Relaxed structures from a DFT study of an adlayer of atomic Zn on Mo(110)

They can include metastable forms and reference structures, such as a clean host or a free molecule. Learned potentials proposed many of the starting structures, and made any amorphous part.

A slab (Mo64Zn9), relaxed in rev-vdW-DF2 with the first 32 atoms held:
73
Lattice="10.9074 0 0 -3.6358 10.2836 0 0 0 22.5" pbc="T T F"
Mo 0 0 6
Mo 2.727 0 6
Mo 5.454 0 6
Mo 8.181 0 6
Mo -0.909 2.571 6
Mo 1.818 2.571 6
Mo 4.545 2.571 6
Mo 7.272 2.571 6
Mo -1.818 5.142 6
Mo 0.909 5.142 6
Mo 3.636 5.142 6
Mo 6.363 5.142 6
Mo -2.727 7.713 6
Mo 0 7.713 6
Mo 2.727 7.713 6
Mo 5.454 7.713 6
Mo 0.909 1.285 8.226
Mo 3.636 1.285 8.226
Mo 6.363 1.285 8.226
Mo 9.089 1.285 8.226
Mo 0 3.856 8.226
Mo 2.727 3.856 8.226
Mo 5.454 3.856 8.226
Mo 8.181 3.856 8.226
Mo -0.909 6.427 8.226
Mo 1.818 6.427 8.226
Mo 4.545 6.427 8.226
Mo 7.272 6.427 8.226
Mo -1.818 8.998 8.226
Mo 0.909 8.998 8.226
Mo 3.636 8.998 8.226
Mo 6.363 8.998 8.226
Mo 2.728 0.002 10.44
Mo 4.561 2.559 10.448
Mo 6.361 5.138 10.447
Mo 8.173 0.004 10.466
Mo 10.896 0.018 10.457
Mo -0.903 2.578 10.461
Mo 1.818 2.592 10.458
Mo 7.28 2.555 10.453
Mo 0.9 5.146 10.482
Mo 3.629 5.129 10.465
Mo -1.811 5.156 10.46
Mo 0.004 7.725 10.469
Mo 2.722 7.696 10.46
Mo 5.443 7.71 10.461
Mo 8.173 7.723 10.456
Mo 1.833 10.261 10.471
Mo 3.649 1.277 12.59
Mo 0.903 1.361 12.62
Mo 5.453 3.818 12.618
Mo 2.699 3.865 12.628
Mo 8.19 3.874 12.577
Mo 1.809 6.424 12.625
Mo 7.251 6.441 12.627
Mo -1.811 9.026 12.63
Mo 0.908 8.986 12.641
Mo 6.352 8.998 12.6
Mo 6.395 1.193 12.688
Mo 9.152 1.34 12.688
Mo -0.001 3.893 12.686
Mo 4.519 6.366 12.652
Mo -0.897 6.462 12.673
Mo 3.604 8.908 12.659
Zn 8.131 0.012 14.723
Zn 10.861 0.021 14.726
Zn 2.629 0.222 14.714
Zn 4.621 2.398 14.714
Zn 7.38 2.642 14.733
Zn 8.986 5.104 14.722
Zn 5.401 7.752 14.741
Zn 6.19 5.153 14.762
Zn -2.661 7.731 14.758

A slab (Mo64Zn9), relaxed in rev-vdW-DF2 with the first 32 atoms held:
73
Lattice="10.9074 0 0 -3.6358 10.2836 0 0 0 22.5" pbc="T T F"
Mo 0 0 6
Mo 2.727 0 6
Mo 5.454 0 6
Mo 8.181 0 6
Mo -0.909 2.571 6
Mo 1.818 2.571 6
Mo 4.545 2.571 6
Mo 7.272 2.571 6
Mo -1.818 5.142 6
Mo 0.909 5.142 6
Mo 3.636 5.142 6
Mo 6.363 5.142 6
Mo -2.727 7.713 6
Mo 0 7.713 6
Mo 2.727 7.713 6
Mo 5.454 7.713 6
Mo 0.909 1.285 8.226
Mo 3.636 1.285 8.226
Mo 6.363 1.285 8.226
Mo 9.089 1.285 8.226
Mo 0 3.856 8.226
Mo 2.727 3.856 8.226
Mo 5.454 3.856 8.226
Mo 8.181 3.856 8.226
Mo -0.909 6.427 8.226
Mo 1.818 6.427 8.226
Mo 4.545 6.427 8.226
Mo 7.272 6.427 8.226
Mo -1.818 8.998 8.226
Mo 0.909 8.998 8.226
Mo 3.636 8.998 8.226
Mo 6.363 8.998 8.226
Mo 2.731 0.001 10.441
Mo 10.892 0.006 10.444
Mo -0.912 2.585 10.447
Mo 7.279 2.556 10.441
Mo 6.362 5.141 10.438
Mo 8.176 0.006 10.481
Mo 1.817 2.589 10.459
Mo 4.556 2.55 10.468
Mo 0.902 5.141 10.494
Mo 3.633 5.133 10.453
Mo -1.806 5.151 10.457
Mo -2.725 7.726 10.467
Mo 0.005 7.72 10.468
Mo 2.724 7.699 10.462
Mo 5.443 7.712 10.464
Mo 1.826 10.27 10.475
Mo 3.656 1.248 12.631
Mo 0.887 1.315 12.561
Mo 5.476 3.843 12.578
Mo 8.199 3.87 12.565
Mo 1.82 6.418 12.629
Mo 4.515 6.372 12.648
Mo 7.243 6.436 12.604
Mo -1.784 9.038 12.64
Mo 0.898 8.992 12.624
Mo 6.368 9.021 12.639
Mo 6.349 1.203 12.717
Mo 9.109 1.342 12.658
Mo 0.01 3.9 12.722
Mo 2.72 3.879 12.653
Mo -0.898 6.474 12.684
Mo 3.608 8.911 12.66
Zn 8.126 0.021 14.714
Zn 0.095 0.08 14.713
Zn 1.919 2.303 14.7
Zn 4.611 2.62 14.72
Zn 7.367 2.657 14.732
Zn 9.009 5.084 14.716
Zn -2.708 7.692 14.727
Zn 5.375 7.745 14.744
Zn 6.214 5.155 14.758

A slab (Mo64Zn12), relaxed in rev-vdW-DF2 with the first 32 atoms held:
76
Lattice="10.9074 0 0 -3.6358 10.2836 0 0 0 22.5" pbc="T T F"
Mo 0 0 6
Mo 2.727 0 6
Mo 5.454 0 6
Mo 8.181 0 6
Mo -0.909 2.571 6
Mo 1.818 2.571 6
Mo 4.545 2.571 6
Mo 7.272 2.571 6
Mo -1.818 5.142 6
Mo 0.909 5.142 6
Mo 3.636 5.142 6
Mo 6.363 5.142 6
Mo -2.727 7.713 6
Mo 0 7.713 6
Mo 2.727 7.713 6
Mo 5.454 7.713 6
Mo 0.909 1.285 8.226
Mo 3.636 1.285 8.226
Mo 6.363 1.285 8.226
Mo 9.089 1.285 8.226
Mo 0 3.856 8.226
Mo 2.727 3.856 8.226
Mo 5.454 3.856 8.226
Mo 8.181 3.856 8.226
Mo -0.909 6.427 8.226
Mo 1.818 6.427 8.226
Mo 4.545 6.427 8.226
Mo 7.272 6.427 8.226
Mo -1.818 8.998 8.226
Mo 0.909 8.998 8.226
Mo 3.636 8.998 8.226
Mo 6.363 8.998 8.226
Mo 2.725 0.001 10.447
Mo 10.898 0.005 10.45
Mo 1.811 2.578 10.45
Mo 9.985 2.581 10.441
Mo 6.377 5.132 10.441
Mo 2.729 7.711 10.447
Mo 4.544 2.556 10.478
Mo 7.266 2.563 10.451
Mo -1.812 5.15 10.451
Mo 3.643 5.134 10.45
Mo 0.91 5.157 10.478
Mo -2.713 7.719 10.478
Mo 0.005 7.72 10.474
Mo 5.463 7.708 10.45
Mo 1.813 10.276 10.474
Mo 4.531 10.278 10.478
Mo 0.888 1.3 12.598
Mo 3.611 1.255 12.649
Mo 9.078 1.3 12.611
Mo -0.018 3.862 12.611
Mo 5.471 3.85 12.611
Mo 8.18 3.857 12.603
Mo 4.566 6.412 12.598
Mo 7.284 6.413 12.611
Mo 1.843 6.458 12.65
Mo -1.797 9.032 12.649
Mo 0.909 8.998 12.632
Mo 3.615 8.965 12.65
Mo 6.315 1.218 12.74
Mo 2.727 3.857 12.671
Mo -0.861 6.495 12.74
Mo 6.362 8.998 12.671
Zn 0.136 0.018 14.789
Zn 8.186 0.038 14.75
Zn 1.846 2.437 14.789
Zn -0.866 2.541 14.817
Zn 4.581 2.583 14.75
Zn 7.309 2.622 14.8
Zn 0.875 5.125 14.75
Zn 9.054 5.09 14.8
Zn 6.322 5.171 14.817
Zn 3.611 5.273 14.789
Zn 5.321 7.693 14.789
Zn 8.181 7.675 14.75

A slab (Mo64Zn12), relaxed in rev-vdW-DF2 with the first 32 atoms held:
76
Lattice="10.9074 0 0 -3.6358 10.2836 0 0 0 22.5" pbc="T T F"
Mo 0 0 6
Mo 2.727 0 6
Mo 5.454 0 6
Mo 8.181 0 6
Mo -0.909 2.571 6
Mo 1.818 2.571 6
Mo 4.545 2.571 6
Mo 7.272 2.571 6
Mo -1.818 5.142 6
Mo 0.909 5.142 6
Mo 3.636 5.142 6
Mo 6.363 5.142 6
Mo -2.727 7.713 6
Mo 0 7.713 6
Mo 2.727 7.713 6
Mo 5.454 7.713 6
Mo 0.909 1.285 8.226
Mo 3.636 1.285 8.226
Mo 6.363 1.285 8.226
Mo 9.089 1.285 8.226
Mo 0 3.856 8.226
Mo 2.727 3.856 8.226
Mo 5.454 3.856 8.226
Mo 8.181 3.856 8.226
Mo -0.909 6.427 8.226
Mo 1.818 6.427 8.226
Mo 4.545 6.427 8.226
Mo 7.272 6.427 8.226
Mo -1.818 8.998 8.226
Mo 0.909 8.998 8.226
Mo 3.636 8.998 8.226
Mo 6.363 8.998 8.226
Mo 2.718 0.01 10.447
Mo 1.805 2.581 10.45
Mo 6.376 5.131 10.45
Mo 5.462 7.704 10.446
Mo 10.894 0.007 10.451
Mo 4.536 2.571 10.452
Mo 7.27 2.554 10.467
Mo 9.991 2.572 10.461
Mo -1.81 5.141 10.46
Mo 3.644 5.141 10.452
Mo 0.91 5.16 10.467
Mo -2.714 7.706 10.451
Mo 0.014 7.718 10.474
Mo 2.739 7.723 10.462
Mo 1.806 10.273 10.463
Mo 4.531 10.28 10.475
Mo 0.856 1.301 12.624
Mo 3.603 1.281 12.63
Mo 5.453 3.845 12.627
Mo -0.007 3.86 12.624
Mo 2.727 3.866 12.628
Mo 8.187 3.853 12.623
Mo 4.577 6.432 12.63
Mo 7.323 6.411 12.624
Mo -1.81 9.012 12.606
Mo 6.354 8.983 12.607
Mo 6.334 1.242 12.661
Mo 9.023 1.239 12.718
Mo -0.841 6.473 12.718
Mo 1.845 6.474 12.662
Mo 0.931 8.994 12.652
Mo 3.615 9.001 12.652
Zn 2.638 0.008 14.752
Zn 4.569 2.496 14.771
Zn -0.88 2.577 14.803
Zn 1.839 2.58 14.81
Zn 7.304 2.563 14.765
Zn 6.339 5.132 14.81
Zn 9.059 5.137 14.803
Zn 0.875 5.15 14.765
Zn 3.61 5.219 14.77
Zn 5.54 7.703 14.752
Zn -2.594 7.752 14.78
Zn 7.136 10.245 14.781

A slab (Mo64Zn12), relaxed in rev-vdW-DF2 with the first 32 atoms held:
76
Lattice="10.9074 0 0 -3.6358 10.2836 0 0 0 22.5" pbc="T T F"
Mo 0 0 6
Mo 2.727 0 6
Mo 5.454 0 6
Mo 8.181 0 6
Mo -0.909 2.571 6
Mo 1.818 2.571 6
Mo 4.545 2.571 6
Mo 7.272 2.571 6
Mo -1.818 5.142 6
Mo 0.909 5.142 6
Mo 3.636 5.142 6
Mo 6.363 5.142 6
Mo -2.727 7.713 6
Mo 0 7.713 6
Mo 2.727 7.713 6
Mo 5.454 7.713 6
Mo 0.909 1.285 8.226
Mo 3.636 1.285 8.226
Mo 6.363 1.285 8.226
Mo 9.089 1.285 8.226
Mo 0 3.856 8.226
Mo 2.727 3.856 8.226
Mo 5.454 3.856 8.226
Mo 8.181 3.856 8.226
Mo -0.909 6.427 8.226
Mo 1.818 6.427 8.226
Mo 4.545 6.427 8.226
Mo 7.272 6.427 8.226
Mo -1.818 8.998 8.226
Mo 0.909 8.998 8.226
Mo 3.636 8.998 8.226
Mo 6.363 8.998 8.226
Mo 2.725 0.001 10.445
Mo 9.993 2.575 10.437
Mo 3.641 5.131 10.446
Mo 2.723 7.715 10.435
Mo 5.466 7.711 10.446
Mo 8.176 0.003 10.461
Mo 10.902 0.001 10.453
Mo 1.815 2.576 10.453
Mo 4.551 2.565 10.491
Mo 7.267 2.563 10.46
Mo -1.812 5.149 10.46
Mo 0.905 5.145 10.461
Mo 6.375 5.133 10.457
Mo -2.719 7.708 10.491
Mo -0.003 7.725 10.477
Mo 1.806 10.282 10.477
Mo 3.611 1.24 12.642
Mo 0.883 1.304 12.598
Mo 9.068 1.272 12.623
Mo 8.196 3.845 12.596
Mo 0.005 3.882 12.623
Mo 1.819 6.441 12.612
Mo 4.561 6.416 12.572
Mo -1.784 9.037 12.642
Mo 3.623 8.993 12.611
Mo 6.307 1.259 12.73
Mo 2.742 3.852 12.658
Mo 5.487 3.89 12.674
Mo 7.252 6.385 12.674
Mo -0.903 6.489 12.73
Mo 0.905 9.001 12.659
Mo 6.372 8.985 12.658
Zn 4.552 2.554 14.739
Zn -2.709 7.711 14.739
Zn 2.754 7.694 14.744
Zn 0.069 0.038 14.776
Zn 1.806 2.493 14.775
Zn -0.89 2.558 14.807
Zn 7.307 2.659 14.768
Zn 9.018 5.08 14.768
Zn 0.927 5.207 14.763
Zn 3.736 5.194 14.777
Zn 5.438 7.601 14.777
Zn 4.489 10.244 14.763

A slab (Mo64Zn12), relaxed in rev-vdW-DF2 with the first 32 atoms held:
76
Lattice="10.9074 0 0 -3.6358 10.2836 0 0 0 22.5" pbc="T T F"
Mo 0 0 6
Mo 2.727 0 6
Mo 5.454 0 6
Mo 8.181 0 6
Mo -0.909 2.571 6
Mo 1.818 2.571 6
Mo 4.545 2.571 6
Mo 7.272 2.571 6
Mo -1.818 5.142 6
Mo 0.909 5.142 6
Mo 3.636 5.142 6
Mo 6.363 5.142 6
Mo -2.727 7.713 6
Mo 0 7.713 6
Mo 2.727 7.713 6
Mo 5.454 7.713 6
Mo 0.909 1.285 8.226
Mo 3.636 1.285 8.226
Mo 6.363 1.285 8.226
Mo 9.089 1.285 8.226
Mo 0 3.856 8.226
Mo 2.727 3.856 8.226
Mo 5.454 3.856 8.226
Mo 8.181 3.856 8.226
Mo -0.909 6.427 8.226
Mo 1.818 6.427 8.226
Mo 4.545 6.427 8.226
Mo 7.272 6.427 8.226
Mo -1.818 8.998 8.226
Mo 0.909 8.998 8.226
Mo 3.636 8.998 8.226
Mo 6.363 8.998 8.226
Mo 0 0 10.453
Mo 2.727 0.001 10.467
Mo 5.454 0 10.453
Mo 8.181 0 10.467
Mo 1.826 2.574 10.464
Mo 4.537 2.568 10.464
Mo 7.28 2.574 10.464
Mo 9.991 2.568 10.464
Mo -1.818 5.142 10.467
Mo 0.909 5.142 10.453
Mo 3.636 5.142 10.467
Mo 6.363 5.142 10.453
Mo -2.719 7.716 10.463
Mo -0.008 7.71 10.464
Mo 2.735 7.716 10.464
Mo 5.446 7.71 10.464
Mo 0.891 1.276 12.608
Mo 6.345 1.276 12.608
Mo 0.02 3.872 12.609
Mo 5.474 3.871 12.608
Mo 1.8 6.418 12.608
Mo 7.254 6.418 12.608
Mo 0.929 9.013 12.608
Mo 6.383 9.013 12.608
Mo 3.601 1.27 12.681
Mo 9.055 1.27 12.681
Mo 2.765 3.876 12.681
Mo 8.218 3.876 12.681
Mo -0.944 6.412 12.681
Mo 4.51 6.412 12.681
Mo -1.78 9.018 12.681
Mo 3.674 9.018 12.681
Zn 0.005 0 14.749
Zn 5.459 0 14.749
Zn 0.914 5.142 14.749
Zn 6.368 5.141 14.749
Zn 1.821 2.475 14.758
Zn 7.275 2.475 14.758
Zn -0.902 2.666 14.758
Zn 4.552 2.665 14.758
Zn 2.73 7.618 14.758
Zn 8.184 7.617 14.758
Zn 0.007 7.807 14.758
Zn 5.461 7.808 14.758

A slab (Mo64Zn17), relaxed in rev-vdW-DF2 with the first 32 atoms held:
81
Lattice="10.9074 0 0 -3.6358 10.2836 0 0 0 22.5" pbc="T T F"
Mo 0 0 6
Mo 2.727 0 6
Mo 5.454 0 6
Mo 8.181 0 6
Mo -0.909 2.571 6
Mo 1.818 2.571 6
Mo 4.545 2.571 6
Mo 7.272 2.571 6
Mo -1.818 5.142 6
Mo 0.909 5.142 6
Mo 3.636 5.142 6
Mo 6.363 5.142 6
Mo -2.727 7.713 6
Mo 0 7.713 6
Mo 2.727 7.713 6
Mo 5.454 7.713 6
Mo 0.909 1.285 8.226
Mo 3.636 1.285 8.226
Mo 6.363 1.285 8.226
Mo 9.089 1.285 8.226
Mo 0 3.856 8.226
Mo 2.727 3.856 8.226
Mo 5.454 3.856 8.226
Mo 8.181 3.856 8.226
Mo -0.909 6.427 8.226
Mo 1.818 6.427 8.226
Mo 4.545 6.427 8.226
Mo 7.272 6.427 8.226
Mo -1.818 8.998 8.226
Mo 0.909 8.998 8.226
Mo 3.636 8.998 8.226
Mo 6.363 8.998 8.226
Mo 0.002 0.001 10.456
Mo 1.821 2.574 10.451
Mo 4.547 2.57 10.457
Mo 7.278 2.57 10.458
Mo 9.996 2.573 10.454
Mo 0.909 5.143 10.457
Mo 3.634 5.139 10.451
Mo 6.367 5.14 10.454
Mo 9.085 5.144 10.458
Mo -0.003 7.718 10.457
Mo 2.725 7.716 10.454
Mo 5.454 7.712 10.457
Mo 8.174 7.718 10.467
Mo -0.905 10.281 10.454
Mo 1.823 10.279 10.457
Mo 4.553 10.279 10.467
Mo 0.924 1.303 12.616
Mo 3.644 1.292 12.638
Mo 6.365 1.286 12.637
Mo 5.451 3.849 12.639
Mo 0.006 3.864 12.639
Mo -0.908 6.427 12.637
Mo 1.814 6.42 12.64
Mo 4.534 6.41 12.616
Mo 9.097 1.279 12.672
Mo 2.729 3.856 12.655
Mo 8.183 3.856 12.664
Mo 7.269 6.433 12.671
Mo -1.822 9.001 12.672
Mo 0.912 8.998 12.664
Mo 3.645 8.995 12.673
Mo 6.366 8.998 12.697
Zn 2.82 0.002 14.842
Zn 5.501 0.027 14.844
Zn 0.137 0.19 14.847
Zn 7.261 2.52 14.844
Zn 1.813 2.565 14.835
Zn 4.539 2.575 14.842
Zn -0.937 2.657 14.841
Zn 0.912 5.138 14.842
Zn 6.391 5.059 14.842
Zn -1.808 5.195 14.845
Zn 3.64 5.151 14.833
Zn 5.317 7.525 14.848
Zn -0.044 7.686 14.844
Zn 2.636 7.714 14.842
Zn 8.133 7.747 14.87
Zn 4.594 10.251 14.873
Zn 6.362 8.999 16.598

A slab (Mo64Zn17), relaxed in rev-vdW-DF2 with the first 32 atoms held:
81
Lattice="10.9074 0 0 -3.6358 10.2836 0 0 0 22.5" pbc="T T F"
Mo 0 0 6
Mo 2.727 0 6
Mo 5.454 0 6
Mo 8.181 0 6
Mo -0.909 2.571 6
Mo 1.818 2.571 6
Mo 4.545 2.571 6
Mo 7.272 2.571 6
Mo -1.818 5.142 6
Mo 0.909 5.142 6
Mo 3.636 5.142 6
Mo 6.363 5.142 6
Mo -2.727 7.713 6
Mo 0 7.713 6
Mo 2.727 7.713 6
Mo 5.454 7.713 6
Mo 0.909 1.285 8.226
Mo 3.636 1.285 8.226
Mo 6.363 1.285 8.226
Mo 9.089 1.285 8.226
Mo 0 3.856 8.226
Mo 2.727 3.856 8.226
Mo 5.454 3.856 8.226
Mo 8.181 3.856 8.226
Mo -0.909 6.427 8.226
Mo 1.818 6.427 8.226
Mo 4.545 6.427 8.226
Mo 7.272 6.427 8.226
Mo -1.818 8.998 8.226
Mo 0.909 8.998 8.226
Mo 3.636 8.998 8.226
Mo 6.363 8.998 8.226
Mo 0.002 0.002 10.452
Mo 8.177 0.001 10.454
Mo 1.816 2.567 10.451
Mo 4.549 2.568 10.454
Mo 7.266 2.572 10.458
Mo 9.997 2.571 10.457
Mo 0.906 5.144 10.453
Mo 3.636 5.14 10.456
Mo 6.356 5.146 10.467
Mo 9.086 5.146 10.458
Mo -2.724 7.709 10.454
Mo 0.003 7.707 10.458
Mo 2.734 7.706 10.467
Mo 5.455 7.712 10.456
Mo -0.908 10.282 10.457
Mo 1.824 10.281 10.458
Mo 3.632 1.277 12.639
Mo 9.093 1.292 12.642
Mo -0.006 3.848 12.638
Mo 2.713 3.838 12.614
Mo 8.18 3.855 12.638
Mo -1.813 9.005 12.639
Mo 0.909 8.998 12.637
Mo 6.376 9.014 12.614
Mo 0.908 1.285 12.655
Mo 6.363 1.283 12.665
Mo 5.449 3.86 12.674
Mo -0.908 6.427 12.662
Mo 1.825 6.423 12.67
Mo 4.544 6.425 12.697
Mo 7.266 6.429 12.672
Mo 3.641 8.99 12.672
Zn 2.728 -0.001 14.841
Zn 8.156 0.078 14.843
Zn 4.58 2.478 14.844
Zn -0.896 2.563 14.842
Zn 1.831 2.573 14.834
Zn 7.289 2.617 14.845
Zn 3.509 4.943 14.846
Zn 0.827 5.134 14.841
Zn 9.052 5.111 14.844
Zn -2.633 7.71 14.842
Zn 0.05 7.734 14.843
Zn 5.593 7.897 14.845
Zn 1.814 10.224 14.845
Zn 7.27 10.272 14.833
Zn 6.323 5.17 14.871
Zn 2.779 7.671 14.87
Zn 4.551 6.419 16.597

A slab (Mo64Zn19), relaxed in rev-vdW-DF2 with the first 32 atoms held:
83
Lattice="10.9074 0 0 -3.6358 10.2836 0 0 0 22.5" pbc="T T F"
Mo 0 0 6
Mo 2.727 0 6
Mo 5.454 0 6
Mo 8.181 0 6
Mo -0.909 2.571 6
Mo 1.818 2.571 6
Mo 4.545 2.571 6
Mo 7.272 2.571 6
Mo -1.818 5.142 6
Mo 0.909 5.142 6
Mo 3.636 5.142 6
Mo 6.363 5.142 6
Mo -2.727 7.713 6
Mo 0 7.713 6
Mo 2.727 7.713 6
Mo 5.454 7.713 6
Mo 0.909 1.285 8.226
Mo 3.636 1.285 8.226
Mo 6.363 1.285 8.226
Mo 9.089 1.285 8.226
Mo 0 3.856 8.226
Mo 2.727 3.856 8.226
Mo 5.454 3.856 8.226
Mo 8.181 3.856 8.226
Mo -0.909 6.427 8.226
Mo 1.818 6.427 8.226
Mo 4.545 6.427 8.226
Mo 7.272 6.427 8.226
Mo -1.818 8.998 8.226
Mo 0.909 8.998 8.226
Mo 3.636 8.998 8.226
Mo 6.363 8.998 8.226
Mo 2.716 0.003 10.432
Mo 5.449 0.006 10.444
Mo -0.905 2.561 10.426
Mo 1.814 2.581 10.427
Mo -1.807 5.139 10.432
Mo 6.368 5.136 10.445
Mo 4.553 2.586 10.471
Mo 7.263 2.556 10.47
Mo 3.642 5.145 10.467
Mo 0.919 5.154 10.473
Mo -2.723 7.713 10.467
Mo -0.004 7.713 10.467
Mo 2.722 7.713 10.458
Mo 5.459 7.713 10.458
Mo 4.539 10.281 10.467
Mo 7.262 10.271 10.473
Mo 0.892 1.282 12.603
Mo 3.616 1.31 12.579
Mo 8.201 3.832 12.579
Mo 0.016 3.859 12.603
Mo 4.57 6.415 12.65
Mo 7.306 6.403 12.624
Mo 0.874 9.023 12.624
Mo 3.611 9.01 12.65
Mo 6.332 1.279 12.724
Mo 9.092 1.253 12.673
Mo 2.725 3.889 12.673
Mo 5.484 3.863 12.724
Mo -0.898 6.405 12.68
Mo 1.831 6.461 12.703
Mo -1.829 9.02 12.68
Mo 6.349 8.964 12.703
Zn 0.187 0.089 14.844
Zn 3.023 0.051 14.839
Zn 1.723 2.52 14.831
Zn 4.26 2.52 14.812
Zn -0.815 2.623 14.832
Zn 7.556 2.623 14.811
Zn 0.721 5.053 14.844
Zn 8.791 5.091 14.84
Zn -2.66 7.692 14.832
Zn -0.068 7.734 14.832
Zn 8.2 0.04 14.9
Zn 3.616 5.102 14.9
Zn 6.136 6.096 15.009
Zn 4.09 7.713 14.981
Zn 2.043 9.329 15.009
Zn 1.993 6.892 16.083
Zn 6.187 8.535 16.083
Zn 5.941 1.209 16.195
Zn 5.875 3.933 16.195

A slab (Mo64Zn19), relaxed in rev-vdW-DF2 with the first 32 atoms held:
83
Lattice="10.9074 0 0 -3.6358 10.2836 0 0 0 22.5" pbc="T T F"
Mo 0 0 6
Mo 2.727 0 6
Mo 5.454 0 6
Mo 8.181 0 6
Mo -0.909 2.571 6
Mo 1.818 2.571 6
Mo 4.545 2.571 6
Mo 7.272 2.571 6
Mo -1.818 5.142 6
Mo 0.909 5.142 6
Mo 3.636 5.142 6
Mo 6.363 5.142 6
Mo -2.727 7.713 6
Mo 0 7.713 6
Mo 2.727 7.713 6
Mo 5.454 7.713 6
Mo 0.909 1.285 8.226
Mo 3.636 1.285 8.226
Mo 6.363 1.285 8.226
Mo 9.089 1.285 8.226
Mo 0 3.856 8.226
Mo 2.727 3.856 8.226
Mo 5.454 3.856 8.226
Mo 8.181 3.856 8.226
Mo -0.909 6.427 8.226
Mo 1.818 6.427 8.226
Mo 4.545 6.427 8.226
Mo 7.272 6.427 8.226
Mo -1.818 8.998 8.226
Mo 0.909 8.998 8.226
Mo 3.636 8.998 8.226
Mo 6.363 8.998 8.226
Mo 7.27 2.572 10.43
Mo 3.635 5.14 10.445
Mo 0.002 7.712 10.43
Mo 5.452 7.711 10.447
Mo 7.27 10.281 10.44
Mo 2.711 0.01 10.451
Mo 5.439 0.013 10.464
Mo -0.894 2.559 10.451
Mo 1.816 2.568 10.499
Mo 4.533 2.583 10.451
Mo -1.8 5.132 10.464
Mo 0.925 5.135 10.451
Mo 6.381 5.15 10.461
Mo 2.728 7.732 10.461
Mo 8.18 7.692 10.461
Mo 4.525 10.277 10.461
Mo 6.332 1.313 12.628
Mo 9.057 1.266 12.597
Mo 8.223 3.828 12.625
Mo 5.492 3.892 12.618
Mo -0.873 6.407 12.628
Mo 4.557 6.445 12.637
Mo 1.839 6.475 12.619
Mo -1.826 8.961 12.597
Mo 0.868 9.028 12.625
Mo 6.349 8.979 12.61
Mo 0.865 1.224 12.729
Mo 3.594 1.326 12.701
Mo 0.052 3.83 12.701
Mo 2.766 3.911 12.683
Mo 7.295 6.416 12.729
Mo 3.618 9.017 12.729
Zn 5.213 0.196 14.819
Zn 1.785 2.524 14.822
Zn 9.953 2.491 14.818
Zn -1.553 4.98 14.819
Zn -0.968 10.213 14.818
Zn 4.639 2.66 14.851
Zn 0.962 5.26 14.851
Zn 5.489 7.762 14.864
Zn 9.426 -0.001 14.97
Zn 5.193 5.231 15.024
Zn 3.201 6.64 15.025
Zn -3.143 8.888 14.97
Zn 7.462 1.388 15.061
Zn 7.13 3.825 15.059
Zn -1.179 7.498 15.06
Zn 1.229 7.998 15.06
Zn 7.467 6.357 15.812
Zn 3.504 9.159 15.812
Zn 3.057 4.324 16.081

A slab (Mo64Zn19), relaxed in rev-vdW-DF2 with the first 32 atoms held:
83
Lattice="10.9074 0 0 -3.6358 10.2836 0 0 0 22.5" pbc="T T F"
Mo 0 0 6
Mo 2.727 0 6
Mo 5.454 0 6
Mo 8.181 0 6
Mo -0.909 2.571 6
Mo 1.818 2.571 6
Mo 4.545 2.571 6
Mo 7.272 2.571 6
Mo -1.818 5.142 6
Mo 0.909 5.142 6
Mo 3.636 5.142 6
Mo 6.363 5.142 6
Mo -2.727 7.713 6
Mo 0 7.713 6
Mo 2.727 7.713 6
Mo 5.454 7.713 6
Mo 0.909 1.285 8.226
Mo 3.636 1.285 8.226
Mo 6.363 1.285 8.226
Mo 9.089 1.285 8.226
Mo 0 3.856 8.226
Mo 2.727 3.856 8.226
Mo 5.454 3.856 8.226
Mo 8.181 3.856 8.226
Mo -0.909 6.427 8.226
Mo 1.818 6.427 8.226
Mo 4.545 6.427 8.226
Mo 7.272 6.427 8.226
Mo -1.818 8.998 8.226
Mo 0.909 8.998 8.226
Mo 3.636 8.998 8.226
Mo 6.363 8.998 8.226
Mo 2.717 0.004 10.437
Mo 5.447 0.006 10.449
Mo -0.909 2.571 10.425
Mo 1.815 2.581 10.428
Mo -1.808 5.142 10.427
Mo 6.37 5.134 10.437
Mo 5.461 7.708 10.449
Mo 4.548 2.581 10.473
Mo 7.261 2.556 10.469
Mo 3.638 5.139 10.475
Mo 0.921 5.159 10.474
Mo -2.719 7.719 10.473
Mo -0.004 7.713 10.475
Mo 2.723 7.707 10.459
Mo 4.542 10.28 10.458
Mo 7.261 10.269 10.47
Mo 0.883 1.276 12.59
Mo 3.592 1.297 12.601
Mo 8.181 3.828 12.589
Mo 0.01 3.87 12.583
Mo 4.575 6.393 12.623
Mo 7.298 6.389 12.601
Mo 0.867 9.015 12.622
Mo 3.637 8.999 12.611
Mo 6.327 1.271 12.718
Mo 9.073 1.262 12.663
Mo 2.71 3.866 12.678
Mo 5.486 3.861 12.715
Mo -0.895 6.414 12.677
Mo -1.824 9.03 12.716
Mo 6.361 8.96 12.718
Mo 1.849 6.472 12.753
Zn -0.081 0.265 14.823
Zn 1.725 2.407 14.846
Zn 4.25 2.6 14.798
Zn 7.539 2.59 14.822
Zn -0.823 2.702 14.828
Zn 8.957 5.004 14.846
Zn 0.848 5.064 14.817
Zn -2.605 7.449 14.797
Zn 3.603 5.138 14.855
Zn 0.001 7.682 14.855
Zn 4.525 10.264 14.89
Zn 3.582 0.076 14.99
Zn 6.15 5.971 14.991
Zn 4.217 7.661 14.95
Zn 2.181 9.091 14.95
Zn 5.887 1.078 16.031
Zn 6.327 8.487 16.039
Zn 5.872 3.857 16.271
Zn -1.962 9.403 16.263
